Relaxed point defects in Zr2Ge (I4/mcm)

Each is one defect in a periodic cell, named by the atoms that it adds and removes. Nearby atoms may have rearranged, and its site needn't be the most stable one. Unless it was free, the lattice is the bulk crystal's, which may come from another functional.

One interstitial O atom (Ge6OZr12), relaxed in r2SCAN with the lattice free:
19
Lattice="0 6.7253 0 -6.7253 6.7253 0 16.8132 -16.8132 8.1475" pbc="T T T"
Zr -2.305 5.636 0.022
Zr -4.398 7.729 0.022
Ge 0.011 6.682 1.344
Ge -3.352 10.045 1.344
Zr 2.279 -1.138 2.661
Zr 4.469 1.052 2.661
Zr 1.03 2.301 2.677
Zr -1.008 4.339 2.677
O 3.374 -0.043 4.063
Ge 6.736 -0.043 4.063
Ge 3.374 3.32 4.063
Zr 5.717 -4.424 5.448
Zr 7.755 -2.387 5.448
Zr 11.194 -7.863 5.464
Zr 9.004 -5.673 5.464
Ge 13.461 -6.768 6.781
Ge 10.099 -3.406 6.781
Zr 15.778 -14.54 8.103
Zr 11.145 -5.722 8.103
